Relaxed point defects in Sc3Cu3Sb4 (I-43d)

Each is one defect in a periodic cell, named by the atoms that it adds and removes. Nearby atoms may have rearranged, and its site needn't be the most stable one. Unless it was free, the lattice is the bulk crystal's, which may come from another functional.

One Sb vacancy (Cu24Sb31Sc24, charge -3), relaxed in r2SCAN:
79
Lattice="-9.2829 -9.2829 0 -9.2829 0 -9.2829 0 -9.2829 -9.2829" pbc="T T T"
Sb -12.345 -10.857 -16.958
Sc -12.744 -13.925 -16.276
Cu -10.467 -9.203 -16.271
Sb -15.593 -15.585 -15.59
Cu -13.959 -11.629 -15.094
Sc -9.383 -7.005 -15.04
Sb -8.562 -9.976 -14.771
Sb -10.035 -13.183 -14.67
Cu -11.63 -15.09 -13.959
Cu -6.966 -8.141 -13.956
Sc -16.269 -12.803 -13.923
Sc -11.625 -10.469 -13.912
Sb -13.219 -13.219 -13.229
Sb -14.656 -10.033 -13.185
Sb -5.373 -10.022 -13.194
Cu -9.269 -11.579 -12.801
Sc -13.922 -16.274 -12.734
Sb -10.86 -16.961 -12.35
Sb -10.873 -7.701 -12.329
Sb -7.713 -6.235 -12.346
Cu -15.086 -13.95 -11.646
Sc -10.521 -13.911 -11.623
Cu -12.788 -9.275 -11.588
Sc -8.117 -9.282 -11.629
Cu -3.456 -9.3 -11.609
Sc -10.425 -4.61 -11.593
Sb -16.938 -12.342 -10.862
Sb -7.707 -12.329 -10.886
Sb -10.868 -10.869 -10.878
Cu -9.243 -16.257 -10.48
Sc -13.913 -11.619 -10.501
Sc -4.631 -11.59 -10.382
Cu -9.286 -6.957 -10.431
Sb -13.179 -14.659 -10.038
Sb -14.766 -8.565 -9.978
Sb -5.358 -8.55 -10.03
Sb -13.189 -5.368 -10.02
Sc -7.021 -15.051 -9.378
Cu -11.558 -12.783 -9.278
Cu -6.973 -10.438 -9.309
Sc -11.635 -8.134 -9.281
Sc -2.175 -8.118 -9.252
Sc -6.961 -5.752 -9.275
Cu -11.584 -3.45 -9.298
Cu -16.249 -10.481 -9.233
Sb -9.987 -14.773 -8.567
Sb -8.536 -8.541 -8.553
Sb -10.028 -5.353 -8.553
Sc -9.282 -11.62 -8.091
Cu -13.951 -6.977 -8.145
Cu -4.618 -6.965 -8.142
Sc -9.251 -2.137 -8.083
Sb -6.24 -12.347 -7.714
Sb -12.331 -10.867 -7.709
Sb -6.176 -3.108 -7.709
Cu -8.152 -13.949 -6.989
Sc -15.097 -9.379 -7.001
Cu -10.428 -9.265 -6.984
Sc -5.784 -9.276 -6.965
Sc -3.454 -4.659 -6.964
Cu -8.142 -4.628 -6.991
Sb -12.344 -7.703 -6.241
Sb -3.104 -7.695 -6.183
Sb -6.233 -6.227 -6.234
Cu -4.607 -2.334 -5.796
Sc -9.273 -6.959 -5.724
Sb -10.022 -13.181 -5.373
Sb -8.54 -10.011 -5.361
Sc -6.957 -3.502 -4.669
Sc -11.584 -10.381 -4.626
Cu -6.94 -8.131 -4.627
Cu -2.345 -5.789 -4.624
Sb -3.895 -3.887 -3.885
Cu -9.265 -11.584 -3.457
Sc -4.657 -6.961 -3.426
Sb -7.708 -6.192 -3.093
Cu -5.798 -4.609 -2.339
Sc -8.065 -9.255 -2.134
Sb -1.544 -1.548 -1.553

One Sb vacancy (Cu24Sb31Sc24, charge +1), relaxed in r2SCAN:
79
Lattice="-9.2829 -9.2829 0 -9.2829 0 -9.2829 0 -9.2829 -9.2829" pbc="T T T"
Sb -12.305 -10.844 -16.998
Sc -12.771 -13.93 -16.255
Cu -10.371 -9.241 -16.324
Sb -15.564 -15.552 -15.562
Cu -13.916 -11.598 -15.105
Sc -9.312 -6.941 -14.931
Sb -8.512 -9.972 -14.768
Sb -10.02 -13.203 -14.658
Cu -11.622 -15.093 -13.943
Sc -16.266 -12.782 -13.931
Sc -11.611 -10.408 -13.918
Cu -6.931 -8.126 -13.933
Sb -13.192 -13.19 -13.204
Sb -14.654 -10.002 -13.213
Sb -5.367 -10.027 -13.187
Cu -9.278 -11.571 -12.814
Sc -13.931 -16.251 -12.732
Sb -10.846 -16.999 -12.339
Sb -10.904 -7.701 -12.316
Sb -7.698 -6.226 -12.331
Cu -15.09 -13.905 -11.621
Sc -10.425 -13.923 -11.601
Cu -12.81 -9.292 -11.579
Sc -8.144 -9.281 -11.623
Cu -3.474 -9.301 -11.628
Sc -10.453 -4.628 -11.598
Sb -7.706 -12.316 -10.904
Sb -10.874 -10.869 -10.883
Sb -16.988 -12.315 -10.841
Cu -9.259 -16.325 -10.4
Sc -13.907 -11.608 -10.417
Sc -4.626 -11.589 -10.425
Cu -9.292 -6.962 -10.445
Sb -13.198 -14.655 -10.01
Sb -5.378 -8.551 -10.03
Sb -14.779 -8.534 -9.975
Sb -13.191 -5.357 -10.027
Sc -6.958 -14.947 -9.328
Cu -11.548 -12.797 -9.293
Cu -6.976 -10.442 -9.318
Sc -11.642 -8.125 -9.28
Sc -2.37 -8.111 -9.324
Sc -6.967 -5.787 -9.277
Cu -11.59 -3.473 -9.308
Cu -16.303 -10.408 -9.248
Sb -8.553 -8.548 -8.56
Sb -10.03 -5.38 -8.552
Sb -9.984 -14.764 -8.544
Sc -9.274 -11.609 -8.095
Cu -4.647 -6.979 -8.11
Cu -13.948 -6.948 -8.145
Sc -9.327 -2.376 -8.05
Sb -6.236 -12.336 -7.706
Sb -12.328 -10.891 -7.718
Sb -6.245 -3.022 -7.7
Cu -8.148 -13.944 -6.97
Cu -10.446 -9.275 -6.992
Sc -5.841 -9.295 -6.977
Cu -8.122 -4.67 -6.975
Sc -3.427 -4.669 -6.957
Sc -14.978 -9.318 -6.921
Sb -2.994 -7.704 -6.262
Sb -12.344 -7.696 -6.242
Sb -6.217 -6.215 -6.227
Sc -9.288 -6.97 -5.765
Cu -4.611 -2.344 -5.805
Sb -10.029 -13.184 -5.372
Sb -8.545 -10.015 -5.385
Cu -6.945 -8.107 -4.666
Sc -6.959 -3.469 -4.659
Sc -11.59 -10.422 -4.638
Cu -2.354 -5.808 -4.639
Sb -3.905 -3.905 -3.903
Cu -9.273 -11.611 -3.481
Sc -4.661 -6.95 -3.408
Sb -7.704 -6.256 -3.022
Sc -8.091 -9.306 -2.351
Cu -5.809 -4.62 -2.358
Sb -1.558 -1.563 -1.575

One Sb vacancy (Cu24Sb31Sc24, charge -1, atomic moments summing to 1.2 μB), relaxed in r2SCAN:
79
Lattice="-9.2829 -9.2829 0 -9.2829 0 -9.2829 0 -9.2829 -9.2829" pbc="T T T"
Sb -12.329 -10.853 -16.975
Sc -12.76 -13.929 -16.267
Cu -10.42 -9.226 -16.292
Sb -15.578 -15.566 -15.575
Cu -13.942 -11.617 -15.098
Sc -9.35 -6.975 -14.988
Sb -8.535 -9.979 -14.769
Sb -10.028 -13.19 -14.668
Cu -11.626 -15.092 -13.954
Sc -16.267 -12.792 -13.927
Sc -11.618 -10.437 -13.916
Cu -6.949 -8.134 -13.947
Sb -13.204 -13.206 -13.218
Sb -14.658 -10.02 -13.196
Sb -5.371 -10.025 -13.19
Cu -9.276 -11.576 -12.807
Sc -13.928 -16.265 -12.734
Sb -10.856 -16.977 -12.343
Sb -10.889 -7.702 -12.321
Sb -7.709 -6.23 -12.344
Cu -15.086 -13.933 -11.638
Sc -10.481 -13.918 -11.614
Cu -12.802 -9.286 -11.582
Sc -8.132 -9.282 -11.627
Cu -3.465 -9.302 -11.618
Sc -10.438 -4.616 -11.594
Sb -16.963 -12.335 -10.855
Sb -7.707 -12.323 -10.894
Sb -10.87 -10.868 -10.879
Sc -13.913 -11.618 -10.451
Cu -9.253 -16.275 -10.444
Sc -4.627 -11.589 -10.403
Cu -9.289 -6.959 -10.438
Sb -13.185 -14.66 -10.025
Sb -14.778 -8.548 -9.977
Sb -5.365 -8.549 -10.03
Sb -13.19 -5.363 -10.021
Sc -6.992 -14.992 -9.352
Cu -11.551 -12.79 -9.283
Cu -6.973 -10.439 -9.315
Sc -11.639 -8.129 -9.281
Sc -2.267 -8.122 -9.279
Sc -6.962 -5.773 -9.278
Cu -11.585 -3.459 -9.302
Cu -16.268 -10.454 -9.246
Sb -8.545 -8.545 -8.557
Sb -10.029 -5.365 -8.552
Sb -9.988 -14.769 -8.549
Sc -9.277 -11.612 -8.093
Cu -13.953 -6.965 -8.145
Cu -4.628 -6.972 -8.127
Sc -9.28 -2.257 -8.072
Sb -6.238 -12.344 -7.713
Sb -12.331 -10.876 -7.714
Sb -6.206 -3.07 -7.704
Cu -8.15 -13.946 -6.977
Sc -15.044 -9.35 -6.964
Cu -10.437 -9.269 -6.988
Sc -5.811 -9.285 -6.971
Cu -8.132 -4.651 -6.985
Sc -3.442 -4.663 -6.959
Sb -12.347 -7.7 -6.244
Sb -3.054 -7.702 -6.216
Sb -6.221 -6.22 -6.232
Cu -4.609 -2.338 -5.799
Sc -9.28 -6.963 -5.749
Sb -10.024 -13.183 -5.367
Sb -8.541 -10.009 -5.371
Cu -6.939 -8.116 -4.65
Sc -6.959 -3.487 -4.663
Sc -11.587 -10.4 -4.632
Cu -2.35 -5.798 -4.629
Sb -3.9 -3.895 -3.893
Cu -9.268 -11.591 -3.468
Sc -4.659 -6.957 -3.42
Sb -7.706 -6.216 -3.065
Cu -5.802 -4.614 -2.348
Sc -8.075 -9.274 -2.244
Sb -1.546 -1.551 -1.56

One Sb vacancy (Cu24Sb31Sc24, charge -2, atomic moments summing to 0.6 μB), relaxed in r2SCAN:
79
Lattice="-9.2829 -9.2829 0 -9.2829 0 -9.2829 0 -9.2829 -9.2829" pbc="T T T"
Sb -12.344 -10.86 -16.958
Sc -12.76 -13.921 -16.273
Cu -10.436 -9.231 -16.276
Sb -15.588 -15.574 -15.576
Cu -13.959 -11.625 -15.087
Sc -9.376 -7.009 -15.028
Sb -8.545 -9.988 -14.762
Sb -10.028 -13.192 -14.67
Cu -11.635 -15.089 -13.958
Sc -16.278 -12.792 -13.926
Sc -11.621 -10.46 -13.905
Cu -6.958 -8.139 -13.946
Sb -13.214 -13.209 -13.22
Sb -14.663 -10.022 -13.189
Sb -5.369 -10.025 -13.186
Cu -9.272 -11.583 -12.799
Sc -13.93 -16.265 -12.72
Sb -10.859 -16.965 -12.353
Sb -10.879 -7.706 -12.321
Sb -7.714 -6.228 -12.346
Cu -15.094 -13.927 -11.635
Sc -10.504 -13.916 -11.622
Cu -12.798 -9.283 -11.58
Sc -8.127 -9.283 -11.626
Cu -3.457 -9.295 -11.612
Sc -10.429 -4.611 -11.594
Sb -16.973 -12.328 -10.853
Sb -7.706 -12.328 -10.885
Sb -10.873 -10.873 -10.875
Cu -9.234 -16.271 -10.478
Sc -13.919 -11.613 -10.452
Sc -4.633 -11.587 -10.397
Cu -9.289 -6.957 -10.434
Sb -13.181 -14.652 -10.034
Sb -14.779 -8.54 -9.985
Sb -5.355 -8.545 -10.028
Sb -13.192 -5.367 -10.021
Sc -7.012 -15.034 -9.37
Cu -11.551 -12.79 -9.275
Cu -6.969 -10.435 -9.31
Sc -2.161 -8.151 -9.252
Sc -11.639 -8.122 -9.28
Sc -6.956 -5.778 -9.282
Cu -11.592 -3.455 -9.301
Cu -16.262 -10.45 -9.246
Sb -9.981 -14.78 -8.563
Sb -8.54 -8.543 -8.556
Sb -10.029 -5.358 -8.552
Sc -9.274 -11.618 -8.093
Cu -13.957 -6.966 -8.143
Cu -4.599 -6.966 -8.141
Sc -9.3 -2.216 -8.052
Sb -6.236 -12.347 -7.712
Sb -12.332 -10.877 -7.71
Sb -6.206 -3.069 -7.706
Cu -8.152 -13.95 -6.985
Sc -15.04 -9.35 -6.959
Cu -10.435 -9.268 -6.989
Sc -5.767 -9.274 -6.974
Sc -3.44 -4.667 -6.958
Cu -8.134 -4.643 -6.994
Sb -12.346 -7.699 -6.247
Sb -3.078 -7.707 -6.192
Sb -6.218 -6.222 -6.247
Cu -4.611 -2.341 -5.795
Sc -9.279 -6.963 -5.737
Sb -10.027 -13.186 -5.373
Sb -8.544 -10.011 -5.373
Cu -6.939 -8.118 -4.659
Sc -6.959 -3.496 -4.665
Sc -11.588 -10.386 -4.629
Cu -2.344 -5.797 -4.621
Sb -3.898 -3.894 -3.887
Cu -9.279 -11.582 -3.468
Sc -4.658 -6.96 -3.429
Sb -7.706 -6.194 -3.094
Cu -5.8 -4.613 -2.343
Sc -8.071 -9.247 -2.244
Sb -1.55 -1.548 -1.555

One Sc vacancy (Cu24Sb32Sc23, charge -3), relaxed in r2SCAN:
79
Lattice="-9.2829 -9.2829 0 -9.2829 0 -9.2829 0 -9.2829 -9.2829" pbc="T T T"
Sb -17.854 -17.801 -17.84
Sb -12.351 -10.868 -16.985
Cu -10.454 -9.273 -16.27
Sc -12.767 -13.955 -16.243
Sb -15.526 -15.542 -15.513
Cu -13.932 -11.609 -15.087
Sc -9.239 -6.982 -15.075
Sb -10.007 -13.177 -14.653
Sb -8.575 -10.043 -14.655
Cu -11.589 -15.07 -13.953
Sc -16.236 -12.839 -13.938
Sc -11.601 -10.431 -13.924
Cu -6.968 -8.163 -13.95
Sb -13.186 -13.194 -13.199
Sb -14.661 -10.02 -13.189
Sb -5.358 -10.02 -13.226
Sc -13.946 -16.27 -12.825
Cu -9.316 -11.597 -12.745
Sb -10.878 -16.98 -12.36
Sb -10.854 -7.705 -12.333
Sb -7.704 -6.222 -12.333
Cu -15.066 -13.916 -11.622
Sc -10.476 -13.927 -11.606
Cu -12.767 -9.297 -11.626
Sc -8.094 -9.278 -11.64
Cu -3.479 -9.299 -11.621
Sc -10.467 -4.648 -11.597
Sb -16.969 -12.331 -10.873
Sb -7.71 -12.337 -10.874
Sb -10.884 -10.872 -10.855
Cu -9.304 -16.253 -10.468
Sc -4.648 -11.587 -10.47
Cu -9.281 -6.96 -10.424
Sc -13.942 -11.58 -10.34
Sb -13.182 -14.655 -10.014
Sb -14.636 -8.545 -9.981
Sb -5.378 -8.542 -10.043
Sb -13.188 -5.364 -10.02
Sc -6.937 -15.127 -9.261
Cu -11.568 -12.775 -9.285
Cu -16.268 -10.406 -9.281
Cu -6.962 -10.443 -9.313
Sc -11.64 -8.162 -9.26
Sc -2.321 -8.13 -9.291
Sc -6.954 -5.718 -9.267
Cu -11.585 -3.464 -9.299
Sb -10 -14.673 -8.562
Sb -8.538 -8.55 -8.555
Sb -10.029 -5.372 -8.544
Sc -9.284 -11.606 -8.104
Cu -13.898 -6.965 -8.088
Cu -4.654 -6.966 -8.13
Sc -9.246 -2.302 -8.075
Sb -6.217 -12.348 -7.713
Sb -12.314 -10.868 -7.723
Sb -6.246 -3.03 -7.696
Cu -8.119 -13.931 -6.986
Cu -10.425 -9.27 -6.975
Sc -5.831 -9.283 -6.963
Cu -8.125 -4.664 -6.97
Sc -3.47 -4.608 -6.966
Sb -12.319 -7.701 -6.203
Sb -3.063 -7.696 -6.238
Sb -6.219 -6.21 -6.226
Sc -9.285 -6.96 -5.753
Cu -4.619 -2.314 -5.843
Sb -10.021 -13.201 -5.38
Sb -8.537 -10.016 -5.37
Sc -11.635 -10.426 -4.652
Cu -6.936 -8.111 -4.654
Cu -2.326 -5.822 -4.66
Sc -6.949 -3.41 -4.658
Sb -3.9 -3.915 -3.919
Cu -9.274 -11.614 -3.492
Sc -4.642 -6.97 -3.392
Sb -7.702 -6.218 -3.057
Sc -8.073 -9.276 -2.289
Cu -5.811 -4.621 -2.343
Sb -1.571 -1.583 -1.597

One interstitial Sb atom (Cu24Sb33Sc24, charge +1), loosely relaxed in r2SCAN:
81
Lattice="-9.2829 -9.2829 0 -9.2829 0 -9.2829 0 -9.2829 -9.2829" pbc="T T T"
Sb -17.082 -16.989 -16.86
Sb -12.367 -10.885 -16.937
Sc -12.63 -13.916 -16.253
Cu -10.423 -9.244 -16.274
Sb -15.253 -15.288 -15.317
Cu -13.929 -11.662 -15.087
Sc -9.447 -6.994 -14.675
Sb -10.026 -13.251 -14.558
Sb -8.596 -10.06 -14.591
Cu -6.944 -8.107 -14.002
Cu -11.667 -15.105 -13.912
Sc -16.281 -12.706 -13.94
Sc -11.618 -10.433 -13.928
Sb -13.198 -13.194 -13.172
Sb -14.595 -10.007 -13.244
Sb -5.391 -9.997 -13.201
Sc -13.958 -16.271 -12.677
Cu -9.34 -11.628 -12.713
Sb -10.914 -16.96 -12.341
Sb -7.713 -6.255 -12.296
Sb -10.936 -7.701 -12.244
Cu -15.108 -13.93 -11.652
Sc -10.485 -13.961 -11.58
Cu -12.797 -9.311 -11.58
Sc -8.115 -9.299 -11.628
Cu -3.52 -9.281 -11.594
Sc -10.369 -4.699 -11.575
Sb -16.96 -12.359 -10.899
Sb -7.717 -12.314 -10.861
Sb -10.903 -10.865 -10.853
Cu -9.266 -16.29 -10.425
Sc -13.964 -11.599 -10.426
Cu -9.28 -6.995 -10.4
Sc -4.709 -11.615 -10.286
Sb -13.259 -14.597 -9.988
Sb -14.67 -8.54 -9.984
Sb -5.412 -8.539 -10.01
Sb -13.161 -5.357 -10.012
Sc -6.902 -14.861 -9.323
Cu -11.614 -12.755 -9.309
Cu -16.281 -10.448 -9.264
Cu -7.003 -10.43 -9.279
Sc -11.619 -8.181 -9.26
Sc -2.518 -7.811 -9.314
Sc -6.992 -5.725 -9.257
Cu -11.567 -3.479 -9.256
Sb -10.04 -14.646 -8.572
Sb -8.541 -8.553 -8.521
Sb -10.011 -5.402 -8.518
Sc -9.285 -11.665 -8.091
Cu -13.884 -6.898 -8.112
Cu -4.728 -6.917 -8.092
Sc -9.324 -2.512 -7.756
Sb -6.255 -12.33 -7.686
Sb -12.306 -10.905 -7.675
Sb -6.266 -3.032 -7.655
Cu -10.407 -9.303 -6.977
Sc -5.779 -9.289 -6.977
Cu -8.132 -14.03 -6.916
Sc -14.757 -9.302 -6.946
Cu -8.115 -4.728 -6.891
Sc -3.435 -4.632 -6.937
Sb -12.277 -7.704 -6.236
Sb -3.058 -7.686 -6.243
Sb -6.198 -6.191 -6.173
Cu -4.616 -2.365 -5.772
Sc -9.282 -6.996 -5.703
Sb -10.028 -13.221 -5.357
Sb -8.532 -10.041 -5.373
Sc -11.616 -10.319 -4.683
Cu -6.907 -8.111 -4.716
Cu -2.423 -5.789 -4.587
Sc -6.973 -3.441 -4.605
Sb -3.902 -3.866 -3.854
Cu -9.297 -11.614 -3.484
Sc -4.661 -6.942 -3.406
Sb -7.689 -6.261 -3.021
Sc -7.784 -9.331 -2.494
Cu -5.804 -4.601 -2.345
Sb -1.798 -1.777 -1.766
Sb -0.117 -0.128 -0.102

One interstitial Sb atom (Cu24Sb33Sc24, charge +3), loosely relaxed in r2SCAN:
81
Lattice="-9.2829 -9.2829 0 -9.2829 0 -9.2829 0 -9.2829 -9.2829" pbc="T T T"
Sb -12.373 -10.906 -16.973
Sb -16.74 -17.202 -16.827
Sc -12.662 -13.899 -16.26
Cu -10.465 -9.281 -16.287
Sb -15.358 -15.203 -15.269
Cu -13.929 -11.652 -15.101
Sc -9.401 -6.862 -14.878
Sb -10.027 -13.26 -14.59
Sb -8.647 -10.079 -14.627
Cu -6.96 -8.133 -14.101
Cu -11.672 -15.101 -13.93
Sc -16.295 -12.6 -13.925
Sc -11.628 -10.456 -13.944
Sb -14.598 -9.996 -13.257
Sb -5.375 -10.003 -13.267
Sb -13.192 -13.185 -13.183
Sc -13.952 -16.268 -12.703
Cu -9.365 -11.64 -12.734
Sb -10.922 -16.968 -12.377
Sb -7.716 -6.263 -12.354
Sb -10.901 -7.718 -12.319
Cu -15.118 -13.92 -11.683
Sc -8.122 -9.285 -11.674
Sc -10.483 -13.979 -11.6
Cu -12.758 -9.328 -11.623
Cu -3.52 -9.295 -11.628
Sc -10.333 -4.684 -11.624
Sb -16.959 -12.343 -10.898
Sb -7.7 -12.297 -10.926
Sb -10.901 -10.888 -10.847
Cu -9.281 -16.29 -10.463
Cu -9.284 -7.009 -10.45
Sc -13.945 -11.626 -10.398
Sc -4.699 -11.618 -10.348
Sb -14.65 -8.58 -10.054
Sb -5.423 -8.544 -10.059
Sb -13.264 -14.615 -10.022
Sb -13.238 -5.391 -9.994
Sc -2.539 -7.842 -9.359
Sc -6.99 -14.749 -9.319
Cu -11.568 -12.832 -9.313
Cu -16.289 -10.439 -9.258
Cu -6.992 -10.419 -9.334
Sc -11.649 -8.107 -9.294
Sc -6.992 -5.74 -9.303
Cu -11.604 -3.511 -9.298
Sb -8.546 -8.556 -8.565
Sb -10.023 -5.408 -8.582
Sb -9.977 -14.702 -8.54
Sc -9.271 -11.61 -8.152
Cu -14.08 -6.912 -8.092
Cu -4.731 -6.934 -8.135
Sc -9.333 -2.531 -7.824
Sb -6.254 -12.289 -7.707
Sb -12.23 -10.986 -7.691
Sb -6.262 -3.065 -7.685
Sc -14.527 -9.479 -7.001
Cu -10.431 -9.276 -7.014
Sc -5.789 -9.273 -7.004
Sc -3.46 -4.679 -6.951
Cu -8.144 -13.877 -6.9
Cu -8.135 -4.731 -6.936
Sb -12.301 -7.669 -6.279
Sb -3.055 -7.685 -6.282
Sb -6.21 -6.199 -6.22
Cu -4.585 -2.451 -5.78
Sc -9.281 -6.995 -5.739
Sb -10.058 -13.145 -5.352
Sb -8.547 -10.002 -5.402
Sc -11.595 -10.351 -4.684
Cu -6.906 -8.102 -4.735
Cu -2.377 -5.801 -4.624
Sc -6.962 -3.471 -4.638
Sb -3.886 -3.912 -3.851
Cu -9.292 -11.557 -3.471
Sc -4.642 -6.955 -3.444
Sb -7.681 -6.264 -3.042
Sc -7.785 -9.304 -2.503
Cu -5.807 -4.625 -2.366
Sb -1.762 -1.737 -1.726
Sb -0.1 -0.05 -0.056

One interstitial Sb atom (Cu24Sb33Sc24, charge +2, atomic moments summing to 0.7 μB), loosely relaxed in r2SCAN:
81
Lattice="-9.2829 -9.2829 0 -9.2829 0 -9.2829 0 -9.2829 -9.2829" pbc="T T T"
Sb -12.37 -10.903 -16.971
Sb -16.835 -17.078 -16.851
Sc -12.648 -13.916 -16.276
Cu -10.455 -9.278 -16.286
Sb -15.29 -15.198 -15.272
Cu -13.929 -11.656 -15.108
Sc -9.416 -6.908 -14.826
Sb -10.026 -13.257 -14.589
Sb -8.62 -10.067 -14.63
Cu -6.944 -8.114 -14.086
Cu -11.671 -15.106 -13.933
Sc -16.293 -12.623 -13.936
Sc -11.622 -10.462 -13.948
Sb -14.598 -10.004 -13.263
Sb -5.382 -10.001 -13.251
Sb -13.194 -13.189 -13.19
Sc -13.956 -16.273 -12.693
Cu -9.351 -11.629 -12.743
Sb -10.917 -16.968 -12.373
Sb -10.906 -7.72 -12.307
Sb -7.72 -6.262 -12.345
Cu -15.115 -13.928 -11.681
Sc -8.122 -9.287 -11.676
Sc -10.473 -13.974 -11.601
Cu -12.765 -9.335 -11.622
Cu -3.515 -9.296 -11.626
Sc -10.351 -4.689 -11.616
Sb -16.962 -12.357 -10.911
Sb -7.704 -12.299 -10.916
Sb -10.895 -10.892 -10.859
Cu -9.28 -16.289 -10.455
Sc -13.946 -11.625 -10.419
Cu -9.287 -7.006 -10.441
Sc -4.695 -11.618 -10.339
Sb -5.416 -8.543 -10.052
Sb -13.257 -14.615 -10.018
Sb -14.649 -8.585 -10.046
Sb -13.214 -5.381 -10.01
Sc -6.967 -14.759 -9.332
Cu -11.58 -12.812 -9.311
Cu -16.284 -10.459 -9.281
Cu -6.996 -10.418 -9.33
Sc -11.652 -8.129 -9.295
Sc -2.528 -7.844 -9.349
Sc -6.995 -5.744 -9.297
Cu -11.586 -3.501 -9.3
Sb -8.549 -8.554 -8.56
Sb -10.021 -5.409 -8.565
Sb -9.993 -14.689 -8.546
Sc -9.279 -11.625 -8.141
Cu -14.021 -6.916 -8.11
Cu -4.726 -6.933 -8.128
Sc -9.334 -2.526 -7.807
Sb -6.253 -12.292 -7.715
Sb -12.266 -10.955 -7.694
Sb -6.262 -3.06 -7.688
Sc -14.628 -9.436 -6.994
Cu -10.43 -9.284 -7.013
Sc -5.793 -9.279 -7.006
Sc -3.445 -4.665 -6.953
Cu -8.131 -13.914 -6.907
Cu -8.128 -4.73 -6.929
Sb -12.301 -7.688 -6.272
Sb -3.058 -7.692 -6.275
Sb -6.205 -6.198 -6.213
Cu -4.598 -2.427 -5.785
Sc -9.286 -6.995 -5.734
Sb -10.048 -13.164 -5.359
Sb -8.545 -10.009 -5.403
Sc -11.606 -10.35 -4.693
Cu -6.906 -8.105 -4.736
Cu -2.391 -5.801 -4.62
Sc -6.97 -3.461 -4.637
Sb -3.894 -3.903 -3.864
Cu -9.297 -11.566 -3.482
Sc -4.645 -6.959 -3.433
Sb -7.685 -6.266 -3.041
Sc -7.787 -9.316 -2.507
Cu -5.807 -4.621 -2.375
Sb -1.758 -1.736 -1.734
Sb -0.085 -0.068 -0.066

One interstitial Sc atom (Cu24Sb32Sc25, charge +3, atomic moments summing to 1.4 μB), loosely relaxed in r2SCAN:
81
Lattice="-9.2829 -9.2829 0 -9.2829 0 -9.2829 0 -9.2829 -9.2829" pbc="T T T"
Sc -17.191 -17.168 -17.079
Sb -12.36 -10.884 -16.931
Cu -10.455 -9.203 -16.312
Sc -12.728 -13.929 -16.224
Sb -15.477 -15.456 -15.45
Cu -13.921 -11.643 -15.064
Sb -8.565 -9.946 -14.726
Sc -9.427 -6.925 -14.694
Sb -10.031 -13.245 -14.568
Cu -6.941 -8.126 -13.993
Cu -11.656 -15.102 -13.904
Sc -16.268 -12.747 -13.908
Sc -11.625 -10.39 -13.929
Sb -13.204 -13.204 -13.172
Sb -14.603 -10.008 -13.222
Sb -5.381 -10 -13.177
Cu -9.312 -11.559 -12.788
Sc -13.944 -16.254 -12.692
Sb -10.894 -16.961 -12.327
Sb -7.689 -6.264 -12.289
Sb -10.95 -7.715 -12.241
Sc -10.429 -13.973 -11.594
Cu -15.101 -13.925 -11.625
Sc -8.117 -9.268 -11.6
Cu -3.516 -9.262 -11.582
Sc -10.287 -4.715 -11.586
Cu -12.83 -9.313 -11.532
Sb -16.953 -12.345 -10.875
Sb -7.713 -12.269 -10.917
Sb -10.882 -10.87 -10.846
Cu -9.197 -16.346 -10.419
Sc -13.957 -11.619 -10.374
Cu -9.289 -6.998 -10.403
Sc -4.727 -11.597 -10.234
Sb -13.238 -14.614 -9.989
Sb -5.415 -8.538 -9.999
Sb -13.177 -5.375 -9.992
Sb -14.788 -8.549 -9.904
Sc -6.877 -14.671 -9.383
Cu -11.533 -12.822 -9.304
Cu -7.008 -10.428 -9.27
Sc -2.521 -7.807 -9.274
Sc -6.985 -5.755 -9.255
Cu -16.339 -10.459 -9.191
Sc -11.647 -8.14 -9.246
Cu -11.589 -3.5 -9.232
Sb -9.941 -14.774 -8.538
Sb -8.545 -8.542 -8.522
Sb -10.017 -5.4 -8.525
Sc -9.276 -11.629 -8.09
Cu -14.013 -6.921 -8.114
Cu -4.721 -6.918 -8.083
Sb -12.273 -10.942 -7.694
Sb -6.245 -3.066 -7.65
Sc -9.313 -2.515 -7.724
Sb -6.267 -12.31 -7.642
Cu -10.431 -9.274 -6.993
Sc -5.794 -9.283 -6.962
Cu -8.139 -14.005 -6.932
Sc -14.715 -9.399 -6.9
Cu -8.118 -4.733 -6.899
Sc -3.445 -4.649 -6.921
Sb -12.313 -7.666 -6.253
Sb -3.07 -7.668 -6.214
Sb -6.196 -6.188 -6.171
Cu -4.583 -2.383 -5.751
Sc -9.285 -6.984 -5.731
Sb -10.014 -13.183 -5.363
Sb -8.545 -10.011 -5.378
Sc -11.605 -10.274 -4.702
Cu -6.904 -8.102 -4.71
Cu -2.392 -5.767 -4.569
Sc -6.948 -3.477 -4.623
Sb -3.863 -3.856 -3.837
Cu -9.262 -11.587 -3.479
Sc -4.648 -6.93 -3.438
Sb -7.668 -6.238 -3.035
Sc -7.75 -9.298 -2.483
Cu -5.767 -4.576 -2.368
Sb -1.901 -1.89 -1.857
Sb -0.188 -0.195 -0.156
